Relaxed point defects in RuZn7Mg24O32 (Pm-3m)

Each is one defect in a periodic cell, named by the atoms that it adds and removes. Nearby atoms may have rearranged, and its site needn't be the most stable one. Unless it was free, the lattice is the bulk crystal's, which may come from another functional.

One Ru vacancy (Mg48O64RuZn14, charge -2), relaxed in r2SCAN:
127
Lattice="8.45 8.45 0 8.45 0 -8.45 0 8.45 -8.45" pbc="T T T"
O 10.559 10.563 -14.789
O 12.674 12.675 -14.781
O 14.785 14.789 -14.788
O 8.449 8.451 -14.693
Mg 6.341 6.343 -12.683
O 8.448 6.323 -12.67
Mg 10.556 6.342 -12.683
O 6.321 8.45 -12.669
Zn 8.448 8.45 -12.709
O 10.576 8.45 -12.669
Mg 6.342 10.557 -12.678
O 8.45 10.577 -12.669
Mg 10.557 10.557 -12.684
O 12.675 10.57 -12.676
O 10.568 12.675 -12.676
Zn 12.672 12.675 -12.677
O 14.777 12.675 -12.676
Zn 16.897 12.675 -12.676
O 12.674 14.78 -12.676
Mg 6.341 4.216 -10.558
O 8.448 4.231 -10.578
Mg 10.555 4.219 -10.559
O 6.336 6.338 -10.561
Mg 8.446 6.332 -10.569
O 10.556 6.341 -10.56
Mg 12.677 6.343 -10.558
O 4.23 8.45 -10.578
Mg 6.331 8.448 -10.568
O 8.449 8.449 -10.61
Mg 10.567 8.451 -10.568
O 12.668 8.45 -10.579
Mg 4.221 10.557 -10.558
O 6.344 10.557 -10.556
Mg 8.453 10.567 -10.567
O 10.562 10.561 -10.562
Mg 12.684 10.557 -10.558
O 14.788 10.562 -10.561
Mg 6.342 12.679 -10.557
O 8.449 12.668 -10.579
Mg 10.556 12.683 -10.558
O 12.674 12.674 -10.572
O 10.558 14.787 -10.565
Mg 12.663 14.792 -10.559
O 6.32 4.23 -8.451
Zn 8.447 4.191 -8.451
O 10.575 4.233 -8.451
O 4.229 6.322 -8.451
Mg 6.329 6.331 -8.451
O 8.446 6.29 -8.451
Mg 10.565 6.334 -8.451
O 12.666 6.323 -8.451
Zn 4.191 8.449 -8.451
Ru 8.449 8.45 -8.451
O 14.692 8.448 -8.45
O 2.207 8.451 -8.451
O 10.609 8.453 -8.451
Zn 12.709 8.451 -8.451
O 4.232 10.577 -8.45
Mg 10.569 10.569 -8.452
O 12.669 10.579 -8.45
O 6.321 12.668 -8.45
Zn 8.449 12.708 -8.451
O 10.576 12.67 -8.451
Zn 12.672 12.675 -8.451
O 8.448 14.692 -8.452
Mg 10.502 14.847 -8.451
Mg 6.397 2.053 -8.446
O 8.451 2.208 -8.45
O 6.29 8.447 -8.45
Mg 6.333 10.566 -8.447
O 8.452 10.609 -8.45
Mg 6.395 0.003 -6.397
Mg 8.445 2.055 -6.396
Mg 0 6.396 -6.397
Mg 2.053 8.449 -6.397
O 6.332 2.116 -6.331
O 4.224 4.225 -6.33
Mg 6.342 4.22 -6.343
O 8.449 4.232 -6.323
Mg 10.556 4.218 -6.344
O 2.114 6.336 -6.338
Mg 4.218 6.342 -6.343
O 6.34 6.341 -6.341
Mg 8.449 6.333 -6.333
O 10.559 6.34 -6.341
Mg 12.681 6.343 -6.344
Mg 10.566 8.45 -6.333
O 12.667 8.45 -6.324
O 4.23 8.45 -6.323
Mg 6.331 8.451 -6.332
O 8.449 8.451 -6.292
Mg 4.214 10.557 -6.344
O 6.337 10.561 -6.338
Mg 8.447 10.568 -6.332
O 10.556 10.56 -6.342
Mg 12.679 10.557 -6.343
Mg 6.342 12.684 -6.343
O 8.449 12.669 -6.323
Mg 10.556 12.682 -6.343
O 4.225 2.121 -4.225
O 2.118 4.224 -4.226
Zn 4.223 4.225 -4.226
O 6.328 4.225 -4.225
Zn 8.447 4.225 -4.226
O 4.224 6.33 -4.225
Mg 6.342 6.343 -4.219
O 8.449 6.322 -4.233
Mg 10.556 6.343 -4.219
O 6.32 8.45 -4.232
Zn 4.223 8.45 -4.226
Zn 8.448 8.45 -4.193
O 10.576 8.45 -4.232
Zn 12.674 8.45 -4.226
Mg 6.343 10.557 -4.215
O 8.45 10.578 -4.232
Mg 10.557 10.557 -4.22
O 8.449 8.449 -2.208
Mg 2.054 0.002 -2.056
Mg 0.003 2.054 -2.054
O 2.118 2.115 -2.116
O 4.223 4.226 -2.121
O 6.331 6.332 -2.114
Mg 8.444 6.396 -2.056
Mg 6.394 8.447 -2.054
Mg 2.056 2.055 -0.004
Zn 4.222 4.225 -0.001
Mg 6.394 6.394 -0.002

One interstitial O atom (Mg48O65Ru2Zn14, charge -2), loosely relaxed in r2SCAN:
129
Lattice="8.45 8.45 0 8.45 0 -8.45 0 8.45 -8.45" pbc="T T T"
Mg 10.536 10.539 -16.885
Mg 14.802 14.801 -16.891
O 11.685 11.687 -15.987
Mg 8.449 6.344 -14.779
Mg 6.344 8.447 -14.779
Mg 10.534 8.427 -14.764
Mg 8.427 10.533 -14.763
Mg 14.816 12.695 -14.755
Mg 12.697 14.812 -14.755
O 14.845 14.843 -14.801
O 8.405 8.405 -14.75
O 10.355 10.355 -14.599
O 12.927 12.922 -14.473
O 8.454 6.346 -12.677
Mg 10.554 6.344 -12.663
Zn 4.228 8.448 -12.676
Zn 8.447 8.445 -12.667
O 6.348 8.453 -12.677
Zn 12.657 8.463 -12.69
Mg 10.54 10.538 -12.672
O 12.675 10.54 -12.663
Mg 6.345 10.553 -12.663
Zn 8.464 12.656 -12.689
O 10.541 12.674 -12.663
Mg 14.778 14.777 -12.679
O 10.554 8.409 -12.633
O 8.41 10.553 -12.633
Zn 12.678 12.677 -12.626
O 14.862 12.662 -12.628
O 12.663 14.86 -12.629
Mg 8.45 2.123 -10.563
O 8.389 4.21 -10.649
Mg 10.524 4.246 -10.561
O 6.327 6.326 -10.563
Mg 12.662 6.35 -10.567
O 10.568 6.398 -10.611
Mg 2.124 8.45 -10.563
O 4.212 8.389 -10.648
O 8.447 8.445 -10.592
Mg 10.556 8.449 -10.567
O 12.685 8.454 -10.566
Mg 4.247 10.524 -10.56
Mg 12.678 10.55 -10.573
O 6.4 10.567 -10.611
Mg 8.451 10.554 -10.567
O 10.564 10.563 -10.558
O 14.782 10.551 -10.558
Mg 6.351 12.66 -10.568
O 8.456 12.684 -10.567
Mg 10.551 12.677 -10.574
O 12.673 12.673 -10.566
Mg 14.796 12.673 -10.587
O 10.551 14.781 -10.558
Mg 12.674 14.796 -10.586
Mg 8.448 6.325 -10.547
Mg 6.327 8.447 -10.546
O 10.176 4.523 -8.691
O 4.526 10.181 -8.69
O 8.418 2.124 -8.452
Zn 8.351 4.237 -8.459
Mg 6.333 6.334 -8.453
Mg 10.511 6.39 -8.47
O 12.685 6.358 -8.457
O 2.126 8.419 -8.453
Zn 4.237 8.355 -8.457
Zn 12.683 8.448 -8.454
O 10.646 8.482 -8.453
O 14.734 8.458 -8.455
Mg 6.393 10.511 -8.469
Mg 14.786 10.548 -8.453
O 8.484 10.646 -8.452
Mg 10.567 10.566 -8.453
O 12.68 10.575 -8.451
O 6.36 12.684 -8.457
Zn 8.451 12.683 -8.455
O 10.577 12.679 -8.451
O 8.459 14.734 -8.455
Mg 10.55 14.787 -8.454
O 6.324 4.221 -8.449
O 4.221 6.325 -8.449
O 8.361 6.398 -8.438
O 6.399 8.361 -8.438
Ru 8.477 8.476 -8.444
Zn 12.665 12.664 -8.448
Ru 8.439 16.888 -8.449
Mg 10.574 4.217 -6.397
Mg 8.449 6.333 -6.352
Mg 6.333 8.449 -6.352
Mg 4.216 10.578 -6.395
Mg 4.224 2.111 -6.331
O 6.326 2.113 -6.337
Mg 2.112 4.224 -6.331
O 4.224 4.224 -6.334
Mg 6.335 4.227 -6.314
O 8.416 4.224 -6.311
O 2.114 6.327 -6.337
Mg 4.228 6.335 -6.314
O 6.326 6.325 -6.325
O 10.557 6.362 -6.341
O 4.225 8.416 -6.311
O 8.448 8.447 -6.297
Mg 10.557 8.45 -6.338
O 12.678 8.466 -6.337
O 6.364 10.555 -6.34
Mg 8.451 10.555 -6.338
O 10.565 10.565 -6.34
O 8.468 12.678 -6.338
Mg 2.108 2.107 -4.216
O 4.224 2.118 -4.229
Zn 0 4.226 -4.226
O 2.12 4.223 -4.229
Zn 4.224 4.222 -4.2
O 6.329 4.228 -4.22
O 4.229 6.328 -4.22
Mg 6.339 6.338 -4.226
O 8.445 6.339 -4.224
Mg 10.571 6.332 -4.238
O 6.34 8.444 -4.224
Zn 8.448 8.446 -4.232
O 10.541 8.457 -4.235
O 8.458 10.539 -4.235
Mg 6.333 10.571 -4.238
O 8.45 8.449 -2.154
O 2.106 2.106 -2.115
O 4.231 4.23 -2.116
O 6.343 6.342 -2.111
Mg 8.453 6.339 -2.119
Mg 6.34 8.452 -2.119
Zn 4.309 4.306 -0.047

One interstitial Mg atom (Mg49O64Ru2Zn14, charge +2), loosely relaxed in r2SCAN:
129
Lattice="8.45 8.45 0 8.45 0 -8.45 0 8.45 -8.45" pbc="T T T"
Mg 14.933 14.932 -16.857
Mg 11.81 11.806 -16.11
O 10.657 10.654 -14.932
O 8.469 8.47 -14.754
O 12.702 12.703 -14.762
O 14.8 14.799 -14.807
Zn 8.448 4.223 -12.673
Mg 6.34 6.34 -12.673
O 8.449 6.338 -12.677
Mg 10.542 6.324 -12.68
O 6.339 8.449 -12.677
Zn 8.444 8.443 -12.672
O 10.568 8.471 -12.698
Mg 6.325 10.542 -12.679
O 8.472 10.566 -12.698
O 14.784 12.671 -12.677
O 12.671 14.783 -12.677
Zn 12.675 16.896 -12.673
Zn 12.668 8.417 -12.648
Mg 10.561 10.561 -12.635
O 12.67 10.554 -12.642
Mg 14.816 10.56 -12.641
Zn 8.418 12.667 -12.647
O 10.554 12.67 -12.643
Zn 12.685 12.685 -12.648
Mg 10.561 14.816 -12.641
Mg 12.624 6.447 -10.661
Mg 6.448 12.623 -10.661
O 8.433 4.218 -10.571
Mg 10.523 4.223 -10.571
O 6.336 6.334 -10.567
Mg 8.437 6.341 -10.565
O 10.561 6.351 -10.567
O 4.22 8.432 -10.572
Mg 6.343 8.435 -10.565
O 8.45 8.448 -10.604
O 12.669 8.466 -10.564
Mg 14.781 8.463 -10.561
Mg 4.224 10.522 -10.571
Mg 8.464 10.54 -10.55
O 6.352 10.56 -10.566
O 10.558 10.558 -10.556
Mg 12.671 10.568 -10.554
O 14.777 10.561 -10.565
Mg 16.847 10.562 -10.597
O 8.466 12.668 -10.563
Mg 10.568 12.671 -10.554
O 12.671 12.671 -10.564
Mg 14.777 12.681 -10.564
Mg 8.465 14.78 -10.561
O 10.562 14.776 -10.565
Mg 12.682 14.777 -10.564
Mg 10.564 16.847 -10.597
Mg 10.541 8.463 -10.55
Zn 8.398 4.235 -8.462
O 10.458 4.281 -8.479
Mg 6.329 6.328 -8.458
Zn 4.235 8.398 -8.463
O 4.286 10.456 -8.48
O 8.356 2.135 -8.449
O 6.326 4.224 -8.447
O 4.225 6.325 -8.448
O 8.427 6.302 -8.448
Mg 10.513 6.375 -8.449
O 12.637 6.438 -8.424
O 2.136 8.355 -8.449
O 6.303 8.425 -8.448
Ru 8.447 8.445 -8.448
O 10.598 8.46 -8.441
Zn 12.662 8.507 -8.436
O 14.745 8.49 -8.447
Mg 6.376 10.511 -8.449
O 8.461 10.596 -8.441
Mg 10.561 10.56 -8.44
O 12.667 10.568 -8.447
Mg 14.751 10.577 -8.448
O 6.438 12.636 -8.423
Zn 8.507 12.66 -8.436
O 10.57 12.666 -8.447
Zn 12.671 12.67 -8.448
O 8.491 14.744 -8.447
Mg 10.578 14.751 -8.448
Ru 8.43 16.878 -8.448
Mg 6.326 0.018 -6.319
O 6.32 2.111 -6.326
Mg 8.393 2.114 -6.335
O 4.218 4.217 -6.332
Mg 6.312 4.223 -6.335
O 8.394 4.222 -6.321
Mg 0.019 6.327 -6.319
O 2.111 6.32 -6.326
Mg 4.224 6.311 -6.335
O 6.331 6.33 -6.333
O 10.531 6.346 -6.317
Mg 8.404 6.368 -6.341
Mg 12.671 6.366 -6.311
Mg 2.114 8.394 -6.336
O 4.223 8.391 -6.321
Mg 6.368 8.403 -6.341
O 8.444 8.444 -6.291
Mg 10.55 8.455 -6.329
O 12.667 8.454 -6.326
O 6.346 10.531 -6.316
Mg 8.455 10.55 -6.329
O 10.556 10.556 -6.328
Mg 12.661 10.561 -6.325
Mg 6.367 12.67 -6.311
O 8.455 12.666 -6.327
Mg 10.562 12.661 -6.325
Mg 10.338 4.372 -6.135
Mg 4.372 10.334 -6.133
Zn 4.21 4.209 -4.254
O 4.214 2.109 -4.21
O 2.11 4.213 -4.21
O 6.327 4.219 -4.227
O 4.219 6.326 -4.227
Mg 6.332 6.331 -4.229
O 8.436 6.321 -4.215
O 6.322 8.435 -4.215
Zn 8.439 8.437 -4.221
O 10.55 8.444 -4.219
O 8.445 10.549 -4.219
Mg 10.552 10.551 -4.219
O 2.078 2.078 -2.091
O 4.197 4.197 -2.142
O 6.303 6.302 -2.059
O 8.431 8.43 -2.145
Zn 4.727 4.727 -0.429
Mg 1.829 1.829 -0.134

One interstitial Mg atom (Mg49O64Ru2Zn14, charge +1, atomic moments summing to 0.7 μB), loosely relaxed in r2SCAN:
129
Lattice="8.45 8.45 0 8.45 0 -8.45 0 8.45 -8.45" pbc="T T T"
Mg 14.921 14.92 -16.867
Ru 16.885 16.884 -16.897
Mg 11.874 11.873 -16.142
O 10.643 10.642 -14.904
O 8.465 8.464 -14.752
Mg 14.787 12.671 -14.782
Mg 12.672 14.787 -14.782
O 14.797 14.796 -14.8
O 12.657 12.657 -14.625
Mg 6.338 6.337 -12.673
O 8.448 6.342 -12.675
O 6.343 8.447 -12.675
Zn 8.442 8.441 -12.671
O 10.555 8.465 -12.693
Mg 6.325 10.542 -12.679
O 8.466 10.554 -12.692
O 14.793 12.67 -12.673
Zn 16.895 12.672 -12.673
O 12.671 14.792 -12.673
Zn 12.674 16.893 -12.673
Zn 12.669 8.419 -12.649
O 12.67 10.53 -12.629
Mg 10.559 10.558 -12.639
Mg 14.812 10.563 -12.645
Zn 8.42 12.668 -12.648
O 10.53 12.669 -12.628
Zn 12.677 12.676 -12.625
Mg 10.563 14.812 -12.645
Mg 12.637 6.443 -10.662
Mg 6.444 12.636 -10.662
O 8.433 4.219 -10.578
Mg 10.545 4.221 -10.551
O 6.334 6.334 -10.563
Mg 8.441 6.337 -10.561
O 10.561 6.346 -10.565
O 4.22 8.433 -10.578
Mg 6.338 8.44 -10.561
O 8.447 8.446 -10.601
O 12.669 8.472 -10.576
Mg 14.785 8.465 -10.562
Mg 4.222 10.545 -10.551
O 6.347 10.56 -10.565
O 10.557 10.556 -10.55
Mg 12.67 10.561 -10.556
O 14.777 10.564 -10.563
Mg 16.855 10.565 -10.591
O 8.473 12.668 -10.576
Mg 10.562 12.669 -10.556
O 12.671 12.67 -10.559
Mg 14.784 12.68 -10.569
Mg 8.466 14.784 -10.562
O 10.565 14.776 -10.564
Mg 12.68 14.783 -10.569
Mg 10.566 16.855 -10.591
Mg 10.542 8.458 -10.549
Mg 8.46 10.54 -10.548
Zn 8.381 4.229 -8.458
Mg 6.333 6.333 -8.456
O 12.68 6.516 -8.456
Zn 4.231 8.38 -8.459
O 6.517 12.679 -8.456
O 8.357 2.128 -8.449
O 6.319 4.223 -8.448
O 10.367 4.227 -8.439
O 4.224 6.318 -8.448
O 8.428 6.306 -8.448
Mg 10.54 6.343 -8.449
O 2.129 8.356 -8.45
O 6.306 8.427 -8.448
Ru 8.448 8.446 -8.446
O 10.592 8.455 -8.442
Zn 12.665 8.513 -8.438
O 14.755 8.496 -8.446
O 4.228 10.367 -8.44
Mg 6.344 10.539 -8.449
O 8.456 10.59 -8.442
Mg 10.554 10.553 -8.439
O 12.666 10.569 -8.446
Mg 14.757 10.571 -8.447
Zn 8.514 12.664 -8.438
O 10.57 12.665 -8.446
Zn 12.668 12.667 -8.446
O 8.497 14.754 -8.447
Mg 10.572 14.756 -8.448
Mg 6.326 0.012 -6.321
O 6.318 2.109 -6.328
Mg 8.401 2.113 -6.336
O 4.218 4.218 -6.334
Mg 6.319 4.222 -6.331
O 8.388 4.224 -6.304
Mg 0.013 6.326 -6.321
O 2.11 6.317 -6.328
Mg 4.223 6.318 -6.331
O 6.332 6.331 -6.337
O 10.535 6.339 -6.32
Mg 8.41 6.365 -6.343
Mg 2.113 8.401 -6.336
O 4.224 8.387 -6.304
Mg 6.365 8.41 -6.343
O 8.446 8.446 -6.294
Mg 10.555 8.45 -6.333
O 12.668 8.45 -6.319
O 6.34 10.535 -6.32
Mg 8.451 10.554 -6.332
O 10.556 10.556 -6.331
Mg 12.66 10.553 -6.321
O 8.451 12.667 -6.319
Mg 10.554 12.66 -6.321
Mg 10.348 4.343 -6.138
Mg 4.344 10.347 -6.138
Zn 4.213 4.212 -4.272
O 4.214 2.095 -4.215
O 2.096 4.214 -4.215
O 6.345 4.22 -4.239
Mg 2.093 6.324 -4.23
O 4.221 6.344 -4.239
Mg 6.338 6.337 -4.232
O 8.443 6.334 -4.219
O 6.335 8.442 -4.219
Zn 8.443 8.441 -4.221
O 10.546 8.444 -4.22
O 8.445 10.545 -4.22
Mg 10.553 10.552 -4.219
O 4.23 4.229 -2.264
O 2.082 2.081 -2.095
O 6.326 6.325 -2.086
O 8.439 8.438 -2.144
Zn 4.719 4.718 -0.454
Mg 1.86 1.859 -0.108

One interstitial Zn atom (Mg48O64Ru2Zn15, charge +2), loosely relaxed in r2SCAN:
129
Lattice="8.45 8.45 0 8.45 0 -8.45 0 8.45 -8.45" pbc="T T T"
Mg 14.909 14.908 -16.87
Zn 11.808 11.81 -16.101
O 10.622 10.62 -14.886
O 8.465 8.465 -14.754
O 14.797 14.797 -14.806
O 12.713 12.712 -14.727
Zn 8.448 4.226 -12.674
Mg 6.34 6.34 -12.674
O 8.448 6.336 -12.675
Mg 10.544 6.327 -12.679
Zn 4.227 8.447 -12.674
O 6.337 8.448 -12.675
Zn 8.443 8.442 -12.672
O 10.567 8.467 -12.694
Mg 6.328 10.544 -12.679
O 8.468 10.565 -12.694
O 14.783 12.67 -12.675
O 12.67 14.782 -12.675
Zn 12.668 8.416 -12.645
Mg 10.559 10.558 -12.632
O 12.673 10.553 -12.639
Mg 14.818 10.56 -12.639
Zn 8.417 12.667 -12.645
O 10.553 12.672 -12.638
Zn 12.682 12.681 -12.628
Mg 10.561 14.818 -12.637
Mg 12.637 6.437 -10.654
Mg 6.438 12.636 -10.655
O 8.436 4.218 -10.568
Mg 10.528 4.225 -10.586
O 6.336 6.335 -10.566
Mg 8.439 6.341 -10.563
O 10.564 6.35 -10.566
O 4.22 8.436 -10.567
Mg 6.342 8.438 -10.563
O 8.449 8.448 -10.603
Mg 10.543 8.462 -10.553
O 12.671 8.464 -10.562
Mg 14.784 8.46 -10.562
Mg 4.226 10.528 -10.585
Mg 8.462 10.541 -10.553
O 6.35 10.563 -10.566
O 10.558 10.557 -10.554
Mg 12.67 10.564 -10.551
O 14.777 10.561 -10.561
Mg 16.849 10.561 -10.597
O 8.464 12.669 -10.562
Mg 10.565 12.67 -10.551
O 12.671 12.67 -10.559
Mg 14.779 12.68 -10.562
Mg 8.462 14.783 -10.562
O 10.562 14.777 -10.561
Mg 12.681 14.779 -10.562
Mg 10.563 16.849 -10.597
Zn 8.382 4.233 -8.461
O 10.448 4.295 -8.497
Mg 6.329 6.329 -8.459
Mg 10.52 6.385 -8.45
O 2.14 8.363 -8.45
Zn 4.234 8.382 -8.461
O 4.297 10.45 -8.494
O 8.364 2.139 -8.449
O 6.32 4.222 -8.447
O 4.223 6.319 -8.447
O 8.43 6.298 -8.448
O 12.65 6.428 -8.432
O 6.299 8.43 -8.448
Ru 8.448 8.445 -8.448
O 10.599 8.459 -8.443
Zn 12.667 8.501 -8.44
O 14.748 8.481 -8.447
Mg 6.386 10.52 -8.45
O 8.461 10.598 -8.442
Mg 10.56 10.559 -8.441
O 12.668 10.566 -8.446
Mg 14.754 10.571 -8.446
O 6.429 12.65 -8.431
Zn 8.501 12.666 -8.439
O 10.566 12.667 -8.446
Zn 12.668 12.666 -8.445
O 8.483 14.748 -8.448
Mg 10.572 14.753 -8.446
Mg 6.33 0.014 -6.321
O 6.322 2.11 -6.328
Mg 8.394 2.111 -6.333
O 4.218 4.217 -6.333
Mg 6.314 4.222 -6.335
O 8.398 4.224 -6.325
Mg 0.014 6.329 -6.322
O 2.11 6.321 -6.327
Mg 4.222 6.313 -6.335
O 6.33 6.33 -6.337
O 10.536 6.344 -6.319
Mg 8.404 6.37 -6.342
Mg 12.673 6.374 -6.313
Mg 2.112 8.394 -6.334
O 4.225 8.397 -6.326
Mg 6.37 8.404 -6.341
O 8.448 8.447 -6.292
Mg 10.553 8.457 -6.33
O 12.669 8.452 -6.33
O 6.346 10.536 -6.32
Mg 8.459 10.552 -6.329
O 10.558 10.556 -6.331
Mg 12.664 10.558 -6.327
Mg 6.375 12.673 -6.313
O 8.453 12.668 -6.33
Mg 10.559 12.662 -6.327
Mg 10.342 4.37 -6.128
Mg 4.371 10.341 -6.131
Zn 4.214 4.213 -4.26
O 4.216 2.108 -4.215
O 2.109 4.215 -4.215
O 6.331 4.22 -4.23
O 4.221 6.33 -4.23
Mg 6.335 6.334 -4.232
O 8.441 6.322 -4.219
O 6.324 8.44 -4.219
Zn 8.441 8.439 -4.221
O 10.555 8.446 -4.22
O 8.446 10.553 -4.22
Mg 10.553 10.551 -4.225
O 4.206 4.206 -2.164
O 2.083 2.083 -2.096
O 6.313 6.311 -2.076
O 8.436 8.434 -2.145
Zn 4.673 4.671 -0.405
Mg 1.842 1.841 -0.135
Ru 8.432 8.432 0.001

One interstitial Zn atom (Mg48O64Ru2Zn15, charge +1, atomic moments summing to 0.9 μB), loosely relaxed in r2SCAN:
129
Lattice="8.45 8.45 0 8.45 0 -8.45 0 8.45 -8.45" pbc="T T T"
Ru 16.891 16.892 -16.894
Mg 14.949 14.948 -16.85
Zn 12.014 12.013 -16.28
O 10.586 10.584 -14.832
O 14.796 14.796 -14.801
O 8.451 8.45 -14.746
O 12.667 12.666 -14.603
O 8.444 6.335 -12.671
Mg 10.537 6.322 -12.682
O 6.336 8.443 -12.671
Zn 8.436 8.435 -12.666
O 10.548 8.449 -12.677
Zn 12.665 8.433 -12.661
Mg 6.323 10.536 -12.682
O 8.45 10.547 -12.677
Mg 14.8 10.561 -12.652
Zn 8.434 12.663 -12.661
O 14.789 12.67 -12.669
Zn 16.889 12.662 -12.667
Mg 10.561 14.8 -12.652
O 12.671 14.788 -12.669
Mg 14.784 14.783 -12.67
Zn 12.663 16.888 -12.667
Mg 10.549 10.548 -12.645
O 12.666 10.53 -12.637
O 10.531 12.665 -12.636
Zn 12.67 12.67 -12.609
Mg 12.619 6.473 -10.692
Mg 6.474 12.617 -10.692
O 8.431 4.218 -10.571
Mg 10.539 4.217 -10.561
O 6.332 6.33 -10.559
Mg 8.437 6.332 -10.558
O 10.562 6.344 -10.563
O 4.219 8.43 -10.571
Mg 6.333 8.436 -10.558
O 8.442 8.44 -10.596
O 12.667 8.478 -10.576
Mg 14.785 8.471 -10.562
Mg 4.217 10.538 -10.561
O 6.344 10.56 -10.562
Mg 12.667 10.559 -10.557
O 14.777 10.564 -10.56
Mg 16.866 10.561 -10.577
O 8.479 12.666 -10.576
Mg 10.559 12.666 -10.557
O 12.667 12.667 -10.556
Mg 14.782 12.676 -10.567
Mg 8.472 14.784 -10.562
O 10.566 14.777 -10.56
Mg 12.677 14.782 -10.567
Mg 10.562 16.866 -10.577
Mg 10.535 8.461 -10.548
Mg 8.461 10.534 -10.547
O 10.554 10.554 -10.549
Mg 6.332 6.332 -8.453
O 8.374 2.127 -8.443
O 6.313 4.22 -8.444
Zn 8.359 4.22 -8.449
O 10.346 4.225 -8.448
O 4.22 6.311 -8.444
O 8.426 6.299 -8.448
Mg 10.534 6.348 -8.445
O 12.67 6.524 -8.448
O 2.128 8.373 -8.444
Zn 4.221 8.358 -8.45
O 6.299 8.425 -8.447
Ru 8.441 8.442 -8.443
O 10.588 8.455 -8.441
Zn 12.663 8.517 -8.436
O 14.755 8.503 -8.445
O 4.225 10.345 -8.449
Mg 6.349 10.533 -8.444
O 8.456 10.587 -8.44
Mg 10.552 10.551 -8.437
O 12.664 10.567 -8.444
Mg 14.761 10.569 -8.444
O 6.525 12.67 -8.448
Zn 8.519 12.662 -8.436
O 10.568 12.663 -8.444
Zn 12.664 12.663 -8.443
O 8.504 14.755 -8.445
Mg 10.57 14.76 -8.445
Mg 6.323 0.015 -6.314
O 6.32 2.109 -6.327
Mg 8.41 2.102 -6.327
O 4.217 4.216 -6.332
Mg 6.322 4.22 -6.33
O 8.399 4.218 -6.306
Mg 0.015 6.323 -6.314
O 2.109 6.318 -6.328
Mg 4.22 6.321 -6.33
O 6.331 6.331 -6.339
O 10.541 6.325 -6.326
Mg 12.668 6.342 -6.326
Mg 8.42 6.352 -6.341
Mg 2.102 8.408 -6.327
O 4.219 8.398 -6.306
Mg 6.352 8.42 -6.341
O 8.443 8.443 -6.291
Mg 10.552 8.447 -6.33
O 12.665 8.45 -6.316
O 6.326 10.541 -6.325
Mg 8.448 10.551 -6.33
O 10.555 10.554 -6.331
Mg 12.66 10.551 -6.32
Mg 6.343 12.668 -6.325
O 8.451 12.665 -6.316
Mg 10.552 12.659 -6.32
Mg 10.393 4.283 -6.179
Mg 4.284 10.392 -6.179
Zn 4.212 4.211 -4.278
O 4.213 2.093 -4.217
O 2.093 4.213 -4.217
O 6.347 4.219 -4.247
O 4.22 6.346 -4.247
Mg 6.338 6.337 -4.239
O 8.439 6.332 -4.215
O 6.333 8.438 -4.215
Zn 8.441 8.439 -4.219
O 10.543 8.441 -4.218
O 8.441 10.542 -4.218
Mg 10.55 10.55 -4.219
O 4.225 4.224 -2.276
O 2.087 2.087 -2.088
O 6.314 6.313 -2.073
O 8.438 8.436 -2.141
Zn 4.81 4.809 -0.552
Mg 1.917 1.916 -0.055
